Relaxed structures: amorphous Zr56Pt34Ti10

A learned potential made each cell by melting and quenching, and DFT then relaxed it at 0 K.

A cell of the glass, with its volume free (34 Pt, 10 Ti and 56 Zr atoms), relaxed in r2SCAN:
100
Lattice="12.5892 0 0 0 12.5892 0 0 0 12.5892" pbc="T T T"
Zr 8.154 2.55 0.026
Zr 7.859 5.709 0.105
Zr 11.707 11.666 0.089
Pt 8.802 12.299 0.067
Pt 4.884 6.184 0.173
Zr 9.104 8.88 0.534
Zr 4.579 9.84 0.538
Zr 6.072 0.294 1.092
Pt 1.073 6.617 1.203
Pt 0.793 1.438 1.381
Pt 7.117 10.3 1.479
Ti 10.792 1.47 1.612
Zr 10.929 6.744 1.6
Zr 3.6 2.24 1.785
Zr 0.148 4.075 1.824
Zr 0.352 9.289 1.874
Zr 3.294 5.188 2.016
Zr 2.768 11.932 1.973
Zr 5.981 7.49 2.302
Zr 6.274 3.943 2.488
Ti 3.168 8.329 2.476
Zr 9.433 4.09 2.588
Zr 9.473 11.599 2.603
Pt 8.18 1.546 2.731
Pt 8.496 6.737 2.847
Pt 10.62 9.073 3.158
Zr 12.445 11.949 3.235
Zr 5.208 10.557 3.358
Pt 5.332 1.094 3.647
Ti 1.171 1.914 3.889
Pt 2.228 10.134 3.916
Zr 1.058 6.971 4.024
Zr 8.037 9.286 4.049
Pt 1.899 4.25 4.229
Pt 4.226 6.245 4.212
Zr 10.6 1.477 4.436
Zr 11.732 4.536 4.786
Zr 4.464 3.549 4.995
Zr 7.523 2.71 5.127
Pt 8.827 4.989 5.067
Zr 7.411 12.325 5.185
Zr 6.729 6.659 5.328
Zr 10.394 7.299 5.273
Zr 10.602 10.7 5.391
Zr 3.614 12.274 5.379
Zr 3.855 8.494 5.577
Pt 0.782 0.04 5.715
Pt 6.053 10.032 5.917
Zr 1.099 9.991 6.359
Pt 0.398 7.306 6.537
Pt 5.469 1.482 6.562
Pt 2.594 2.199 6.553
Zr 12.5 2.516 6.706
Pt 8.464 8.705 6.667
Pt 9.585 0.85 6.794
Zr 2.116 5.054 6.819
Ti 9.68 3.605 7.007
Pt 4.7 5.957 7.121
Ti 6.998 4.807 7.725
Pt 9.214 6.274 7.786
Pt 3.492 10.325 7.794
Zr 11.665 11.99 7.84
Zr 11.11 8.874 7.926
Zr 8.648 11.072 8.016
Zr 5.686 11.84 8.112
Zr 7.637 1.931 8.208
Zr 11.756 5.441 8.186
Zr 5.943 8.4 8.199
Zr 2.384 0.143 8.354
Zr 2.641 7.783 8.425
Zr 4.383 3.038 8.492
Pt 10.974 2.552 9.002
Zr 1.186 2.859 9.357
Ti 8.521 8.479 9.391
Pt 0.196 7.626 9.591
Pt 2.006 5.427 9.656
Zr 1.116 10.316 9.948
Ti 9.319 4.312 9.976
Zr 4.754 5.784 9.969
Pt 7.495 6.298 9.959
Pt 12.464 0.276 10.156
Pt 6.719 3.673 10.228
Zr 9.606 0.555 10.304
Pt 4.223 9.085 10.254
Zr 10.459 10.226 10.406
Zr 6.442 0.985 10.68
Pt 3.784 1.813 10.903
Ti 10.244 7.111 10.863
Zr 7.221 10.81 10.895
Zr 4.098 11.711 10.892
Zr 12.437 5.577 11.474
Zr 6.389 8.112 11.559
Zr 11.882 2.464 11.706
Ti 1.759 0.555 11.79
Zr 2.564 7.575 11.806
Zr 2.267 3.895 12.016
Pt 12.121 8.647 12.034
Ti 5.252 3.646 12.335
Pt 1.916 10.36 12.52
Pt 10.25 4.348 12.57

A cell of the glass, with its volume free (34 Pt, 10 Ti and 56 Zr atoms), relaxed in r2SCAN:
100
Lattice="12.5593 0 0 0 12.5593 0 0 0 12.5593" pbc="T T T"
Ti 8.92 10.48 0.045
Pt 10.749 1.505 0.238
Zr 3.564 8.608 0.154
Zr 12.25 10.726 0.166
Pt 7.716 4.424 0.277
Zr 7.856 1.262 0.483
Zr 2.543 2.178 0.54
Ti 5.274 3.42 0.744
Zr 2.643 11.593 0.703
Zr 2.756 5.431 1.016
Pt 0.042 5.804 0.99
Zr 8.449 7.035 0.985
Zr 5.706 11.084 1.094
Zr 10.075 3.938 1.446
Pt 6.162 8.442 1.394
Ti 0.195 0.653 1.573
Pt 4.955 1.096 1.61
Zr 11.071 8.578 1.683
Pt 10.274 11.603 1.802
Zr 5.909 5.519 2.222
Ti 1.348 8.097 2.197
Zr 0.55 3.379 2.639
Zr 8.013 9.878 2.895
Pt 7.382 12.497 2.897
Pt 3.349 10.313 3.04
Pt 2.389 0.639 3.088
Zr 4.189 7.713 3.145
Ti 0.733 10.684 3.109
Zr 9.962 1.365 3.2
Zr 7.02 2.72 3.327
Zr 3.726 3.296 3.489
Zr 11.67 5.954 3.507
Pt 1.799 6.013 3.682
Pt 9.61 7.892 3.678
Zr 8.55 5.342 3.877
Pt 6.881 7.535 4.013
Zr 4.97 0.432 4.152
Zr 10.465 10.912 4.38
Ti 12.04 8.455 4.623
Zr 0.314 0.931 4.726
Pt 5.726 5.083 4.945
Zr 5.524 10.124 4.909
Zr 10.796 3.758 5.124
Zr 2.24 8.471 5.185
Pt 1.038 3.769 5.286
Ti 3.306 5.348 5.62
Zr 2.63 11.531 5.639
Zr 7.743 12.108 5.631
Pt 0.16 10.839 5.775
Pt 10.461 0.781 5.891
Zr 8.37 8.936 5.938
Pt 10.201 6.491 6.064
Ti 8.55 2.435 6.204
Zr 5.693 2.714 6.244
Zr 5.266 7.573 6.295
Zr 2.774 1.966 6.467
Zr 7.656 5.585 6.831
Zr 0.271 6.131 6.9
Pt 5.083 12.501 6.869
Pt 11.318 8.863 7.083
Pt 3.847 9.828 7.294
Zr 12.268 2.644 7.579
Pt 2.865 7.077 7.601
Zr 9.892 11.199 7.623
Pt 2.264 4.352 7.791
Zr 6.545 10.239 8.151
Zr 0.226 12.239 8.199
Zr 10.098 4.744 8.304
Zr 1.226 9.188 8.261
Pt 9.814 1.583 8.455
Pt 7.562 3.427 8.55
Zr 4.956 5.105 8.666
Pt 6.616 7.504 8.733
Zr 9.451 7.819 8.699
Zr 7.21 0.705 8.808
Pt 4.798 2.146 8.859
Zr 3.365 11.998 9.001
Pt 12.043 7.287 9.38
Pt 12.554 4.475 9.501
Zr 2.169 2.421 9.689
Zr 4.128 8.405 9.651
Pt 8.811 10.251 9.865
Ti 11.535 9.972 10.015
Zr 2.203 5.945 10.2
Zr 7.926 5.804 10.392
Zr 10.1 12.545 10.615
Pt 1.815 10.25 10.722
Zr 9.638 3.067 10.832
Ti 6.401 3.325 10.808
Pt 4.601 10.756 11.067
Zr 0.795 0.314 11.151
Pt 7.131 11.903 11.25
Pt 3.78 3.861 11.253
Zr 6.762 8.909 11.284
Zr 4.888 0.919 11.418
Zr 10.869 5.83 11.442
Pt 9.892 8.334 11.571
Zr 5.271 6.239 11.664
Zr 0.64 7.981 11.793
Zr 0.114 3.418 12.047

A cell of the glass, with its volume free (34 Pt, 10 Ti and 56 Zr atoms), relaxed in r2SCAN:
100
Lattice="12.6116 0 0 0 12.6116 0 0 0 12.6116" pbc="T T T"
Ti 12.151 6.972 0.277
Pt 7.445 0.497 0.447
Pt 0.099 0.38 0.565
Pt 11.172 4.473 0.583
Zr 9.361 9.322 0.691
Pt 6.495 4.203 0.772
Ti 4.416 8.741 1.016
Zr 1.567 4.642 1.058
Zr 6.981 6.863 1.129
Ti 2.357 1.281 1.489
Pt 4.191 6.117 1.633
Pt 4.042 3.214 1.71
Zr 1.871 10.873 1.734
Pt 9.928 6.803 1.896
Pt 6.884 9.429 1.997
Ti 6.479 2.085 2.176
Zr 11.725 2.399 2.263
Pt 9.195 1.509 2.414
Zr 8.831 4.364 2.399
Zr 1.742 7.595 2.384
Ti 11.662 8.736 2.382
Zr 4.968 11.51 2.39
Zr 11.316 11.615 2.534
Zr 8.139 11.723 2.994
Zr 12.098 5.637 3.164
Pt 1.57 2.946 3.441
Pt 3.358 9.623 3.611
Zr 5.868 4.648 3.654
Zr 8.721 8.251 3.749
Zr 5.26 7.841 3.907
Zr 1.019 0.323 4.146
Zr 4.136 1.871 4.13
Zr 2.94 5.233 4.082
Pt 0.658 10.092 4.107
Pt 9.981 3.345 4.593
Pt 5.973 12.548 4.616
Ti 10.507 0.802 4.698
Zr 7.482 2.085 4.719
Pt 6.963 9.863 4.996
Zr 11.791 8.184 5.212
Zr 10.242 10.753 5.232
Zr 9.974 5.813 5.547
Pt 0.705 6.004 5.505
Zr 12.454 3.368 5.616
Zr 3.706 11.483 5.614
Pt 7.391 7.033 5.816
Zr 2.529 8.117 5.87
Pt 4.653 3.567 6.161
Pt 4.632 6.394 6.211
Zr 7.402 4.429 6.385
Zr 2.352 1.627 6.6
Zr 0.66 10.944 6.627
Zr 7.565 11.841 6.715
Pt 12.086 0.696 6.785
Zr 8.762 8.889 7.143
Zr 9.473 1.666 7.324
Zr 2.494 4.736 7.336
Zr 5.54 8.862 7.292
Zr 6.007 1.802 7.534
Pt 10.395 4.179 7.676
Pt 11.572 9.009 7.709
Pt 3.151 10.02 7.834
Zr 12.335 6.268 8.035
Zr 10.129 11.333 8.308
Zr 8.693 6.283 8.596
Pt 1.92 12.522 8.596
Zr 0.267 2.789 8.701
Zr 5.63 5.603 8.716
Zr 2.971 7.201 9.002
Pt 7.055 10.512 9.123
Zr 4.702 12.054 9.083
Ti 8.131 3.578 9.19
Zr 3.43 2.428 9.394
Zr 1.008 9.851 9.528
Zr 12.001 0.024 9.921
Zr 7.832 0.495 9.946
Pt 10.19 2.028 10.016
Pt 5.992 2.779 10.197
Zr 10.537 8.317 10.16
Zr 1.344 4.871 10.43
Zr 10.752 4.887 10.436
Zr 7.376 8.225 10.412
Pt 0.46 7.454 10.538
Zr 4.337 9.37 10.471
Pt 9.346 10.665 10.9
Ti 7.408 5.286 11.096
Zr 2.027 12.45 11.24
Pt 5.18 7.114 11.59
Ti 12.229 2.524 11.713
Zr 4.257 4.568 11.658
Pt 2.246 2.595 11.848
Pt 9.304 6.692 11.93
Ti 2.572 6.978 12.133
Pt 1.993 9.386 12.102
Zr 4.988 1.22 12.193
Zr 8.68 2.891 12.166
Zr 6.694 10.802 12.159
Zr 12.075 10.245 12.303
Zr 10.036 0.121 12.55
Pt 4.055 11.276 12.451

A cell of the glass, with its volume free (34 Pt, 10 Ti and 56 Zr atoms), relaxed in r2SCAN:
100
Lattice="12.562 0 0 0 12.562 0 0 0 12.562" pbc="T T T"
Pt 1.405 2.099 0.067
Zr 6.376 2.027 0.461
Pt 2.696 5.547 0.522
Zr 8.568 9.511 0.465
Zr 7.985 4.958 0.814
Zr 0.686 9.628 0.757
Pt 3.112 10.887 0.838
Pt 10.791 4.533 1.192
Pt 6.711 7.321 1.326
Zr 3.386 7.994 1.347
Pt 11.293 11.827 1.39
Pt 3.704 2.275 1.828
Zr 4.935 12.508 1.944
Pt 10.802 8.926 1.965
Zr 8.113 12.245 2.042
Zr 1.347 0.268 2.11
Zr 4.974 4.593 2.126
Zr 0.137 6.571 2.105
Zr 5.868 9.804 2.053
Zr 1.453 3.837 2.324
Pt 11.873 2.053 2.503
Zr 9.109 2.47 2.575
Zr 9.162 6.846 2.557
Pt 3.049 6.014 3.355
Pt 0.977 8.656 3.536
Zr 3.02 10.527 3.563
Zr 6.247 2.15 3.735
Pt 7.752 4.567 3.681
Zr 5.86 6.911 3.793
Zr 11.894 10.746 3.785
Zr 8.643 9.659 3.874
Zr 11.012 4.473 3.951
Pt 3.674 0.676 4.393
Ti 5.858 11.784 4.405
Ti 10.774 0.856 4.509
Ti 0.813 2.123 4.744
Zr 11.142 7.634 4.715
Pt 8.18 0.402 4.782
Zr 3.405 3.409 4.76
Pt 5.889 9.333 4.819
Zr 0.94 5.786 5.021
Pt 1.219 12.138 5.111
Zr 3.217 8.229 5.194
Zr 8.444 6.714 5.52
Ti 8.671 3.348 5.878
Pt 10.185 10.882 5.943
Zr 6.042 4.557 5.978
Pt 11.135 2.67 6.243
Zr 0.701 9.701 6.503
Zr 3.935 10.899 6.643
Zr 5.871 1.18 6.714
Zr 3.309 5.725 6.746
Zr 7.472 10.551 6.675
Pt 10.845 5.446 6.753
Zr 5.683 7.644 6.899
Zr 2.676 1.341 6.954
Zr 9.21 0.61 7.283
Zr 0.787 3.841 7.332
Zr 10.392 8.567 7.436
Zr 12.357 0.428 7.468
Pt 0.826 7.102 7.488
Pt 7.334 3.088 8.141
Ti 3.016 8.371 8.223
Zr 8.443 5.557 8.257
Pt 7.832 8.259 8.37
Zr 4.271 3.47 8.526
Pt 1.725 11.155 8.548
Pt 11.432 10.711 8.714
Pt 6.521 12.043 8.714
Zr 10.645 3.104 9.032
Zr 11.542 6.118 9.264
Ti 5.288 6.297 9.275
Zr 3.819 12.547 9.304
Zr 5.603 9.49 9.361
Zr 2.226 5.616 9.748
Zr 8.699 10.772 9.661
Zr 1.478 2.163 9.849
Pt 10.762 0.546 9.862
Zr 0.454 8.881 9.939
Zr 8.098 1.344 10.143
Pt 10.142 8.553 10.218
Pt 5.418 1.833 10.413
Zr 6.915 4.261 10.671
Pt 3.443 7.739 10.853
Pt 9.83 4.904 11.003
Zr 7.821 7.202 10.965
Ti 3.228 10.217 11.024
Zr 0.805 11.966 11.011
Zr 3.72 3.57 11.719
Ti 10.962 10.616 11.652
Zr 6.085 11.651 11.739
Zr 0.141 4.478 11.878
Pt 0.92 7.209 11.972
Pt 5.747 8.941 11.952
Ti 3.488 0.583 12.065
Ti 5.219 6.215 12.099
Pt 8.984 12.221 12.067
Zr 10.836 7.162 12.298
Zr 11.29 1.463 12.373
Pt 8.888 2.636 12.377

A cell of the glass, with its volume free (34 Pt, 10 Ti and 56 Zr atoms), relaxed in r2SCAN:
100
Lattice="12.6038 0 0 0 12.6038 0 0 0 12.6038" pbc="T T T"
Zr 10.214 6.937 0.048
Ti 9.296 10.679 0.221
Ti 0.418 2.487 0.378
Pt 11.768 11.922 0.403
Pt 10.116 3.897 0.5
Zr 2.797 6.822 0.453
Pt 5.55 4.237 0.558
Zr 4.966 12.048 0.82
Pt 6.602 9.872 1.038
Zr 7.429 2.508 1.183
Pt 5.641 7.233 1.178
Zr 10.359 1.276 1.515
Pt 1.662 4.577 1.493
Pt 1.944 9.286 1.539
Pt 7.863 12.324 1.53
Zr 1.693 12.264 1.586
Zr 11.841 9.571 1.683
Zr 3.629 2.489 1.822
Zr 7.907 5.56 1.785
Zr 8.66 8.613 2.366
Zr 4.232 5.516 2.648
Zr 4.299 9.24 2.577
Zr 11.654 4.511 2.678
Pt 10.961 7.112 2.712
Pt 5.77 1.141 2.843
Pt 0.645 2.162 2.87
Zr 1.087 7.19 3.112
Ti 9.775 11.409 3.12
Pt 12.278 12.014 3.309
Pt 9.143 3.447 3.352
Pt 3.68 11.886 3.477
Zr 6.698 11.066 3.725
Ti 8.197 1.14 3.852
Zr 6.267 7.303 3.994
Zr 6.253 3.664 4.111
Zr 1.894 4.209 4.301
Zr 1.587 10.102 4.315
Zr 11.123 1.617 4.536
Pt 3.36 7.276 4.539
Zr 9.238 6.129 4.616
Zr 10.991 9.166 4.61
Ti 1.829 0.767 4.657
Pt 8.234 9.202 5.096
Zr 4.82 0.924 5.311
Pt 4.593 9.79 5.414
Pt 10.98 4.107 5.572
Zr 12.486 6.284 5.949
Zr 9.264 11.645 5.995
Pt 6.979 5.444 6.103
Zr 12.343 11.839 6.053
Pt 7.319 0.942 6.204
Pt 3.261 2.884 6.21
Zr 4.284 5.397 6.299
Zr 8.647 3.306 6.452
Zr 0.549 2.809 6.772
Zr 6.272 8.079 6.817
Ti 6.281 11.159 6.77
Zr 2.964 11.621 6.825
Zr 2.678 8.242 6.955
Zr 12.504 9.044 7.008
Zr 9.561 7.732 7.304
Zr 5.881 2.842 7.702
Zr 10.775 1.282 7.865
Pt 7.966 9.948 8.094
Pt 0.849 0.378 8.216
Pt 5.229 0.298 8.348
Zr 10.954 4.612 8.423
Zr 1.655 5.157 8.55
Zr 10.697 10.869 8.542
Pt 4.341 6.95 8.579
Zr 2.944 1.957 8.787
Zr 7.168 5.52 8.757
Zr 8.034 0.426 8.906
Zr 4.659 9.752 8.854
Zr 1.559 10.415 9.093
Pt 4.298 4.311 9.226
Pt 8.424 3.148 9.273
Zr 12.066 7.317 9.309
Pt 0.199 2.922 9.702
Pt 6.622 8.106 9.808
Pt 9.483 6.292 9.987
Zr 2.292 7.704 10.307
Zr 9.25 8.954 10.312
Zr 3.972 12.021 10.502
Pt 10.078 12.084 10.739
Zr 0.504 0.273 10.869
Zr 10.365 2.207 10.995
Zr 5.62 2.44 11.007
Zr 6.941 10.969 10.992
Zr 12.023 9.793 11.14
Zr 5.12 6.008 11.173
Zr 2.673 3.79 11.52
Ti 8.18 4.653 11.542
Zr 12.374 4.989 11.499
Pt 7.848 1.017 11.603
Ti 4.658 9.17 11.815
Ti 2.069 10.367 11.895
Pt 2.887 1.18 12.151
Ti 7.495 7.753 12.174
Pt 0.28 7.553 12.41

A cell of the glass, with its volume free (34 Pt, 10 Ti and 56 Zr atoms), relaxed in r2SCAN:
100
Lattice="12.5886 0 0 0 12.5886 0 0 0 12.5886" pbc="T T T"
Ti 3.854 8.565 0.067
Zr 9.694 5.918 0.281
Pt 4.585 5.955 0.327
Pt 12.042 12.382 0.351
Pt 3.322 1.838 0.479
Pt 12.49 5.273 0.541
Zr 6.244 10.605 0.768
Zr 9.816 1.357 0.896
Pt 8.132 3.718 1.326
Zr 0.763 2.162 1.537
Zr 6.555 1.358 1.702
Pt 1.08 8.868 1.725
Ti 6.74 5.917 1.757
Pt 8.563 11.71 2.127
Ti 3.919 0.048 2.241
Zr 2.645 6.433 2.181
Pt 5.486 8.139 2.181
Zr 8.459 8.719 2.26
Zr 11.242 10.316 2.27
Zr 11.646 6.97 2.406
Zr 4.048 3.586 2.617
Zr 3.43 9.865 2.633
Zr 10.67 3.78 2.668
Zr 1.215 12.056 2.97
Pt 1.023 4.306 3.073
Pt 9.028 6.025 3.09
Ti 11.297 0.823 3.241
Zr 6.202 11.167 3.509
Zr 7.051 4.018 4.025
Pt 4.943 5.811 3.987
Zr 8.563 1.239 4.084
Pt 5.39 1.309 4.167
Pt 1.069 7.062 4.251
Zr 2.439 1.807 4.361
Ti 6.935 7.588 4.37
Zr 0.775 9.591 4.702
Zr 10.295 8.145 4.812
Zr 8.832 10.7 4.8
Pt 11.388 11.408 4.849
Pt 11.472 5.433 4.876
Zr 3.596 8.086 5.116
Zr 3.484 11.343 5.19
Zr 12.315 2.651 5.315
Zr 2.361 4.886 5.334
Pt 5.851 9.576 5.594
Zr 9.587 3.524 5.824
Pt 8.396 6.154 5.813
Zr 4.688 3.1 6.193
Zr 6.569 12.251 6.34
Zr 0.802 12.256 6.429
Zr 5.443 6.214 6.725
Zr 10.254 0.555 6.808
Pt 7.111 3.899 6.836
Pt 3.932 0.654 6.965
Zr 0.696 7.307 6.964
Zr 7.996 8.715 7.178
Pt 0.191 4.65 7.316
Pt 1.91 9.849 7.298
Zr 10.978 9.953 7.308
Zr 1.839 2.314 7.388
Zr 10.559 6.515 7.418
Pt 3.176 7.262 7.792
Zr 4.803 9.526 8.015
Pt 8.641 11.344 8.006
Zr 7.828 1.724 8.234
Ti 2.928 4.795 8.315
Zr 8.04 5.747 8.612
Pt 12.404 0.78 8.699
Zr 10.806 3.147 8.654
Pt 5.553 12.111 8.921
Zr 2.78 11.829 9.136
Pt 12.136 8.506 9.23
Zr 5.781 4.132 9.36
Pt 6.673 7.984 9.496
Zr 3.919 2.05 9.642
Pt 1.008 3.369 9.742
Zr 0.063 5.87 10.006
Zr 9.585 8.093 9.951
Zr 2.125 8.782 9.958
Zr 9.873 0.544 10.192
Zr 12.365 11.115 10.23
Pt 9.96 5.221 10.325
Zr 4.381 6.625 10.295
Zr 7.394 10.606 10.276
Pt 6.517 1.676 10.543
Pt 4.623 9.907 10.743
Zr 1.368 1.108 11.166
Ti 8.481 3.191 11.267
Ti 7.152 5.722 11.454
Zr 4.706 12.503 11.693
Zr 11.56 3.238 11.791
Zr 2.369 4.229 11.948
Pt 1.947 6.958 12.026
Pt 7.859 0.008 12.104
Ti 6.78 8.077 12.128
Zr 12.206 8.42 12.124
Zr 5.503 3.454 12.363
Ti 9.904 11.078 12.372
Pt 9.431 8.637 12.484
Zr 1.912 10.934 12.58
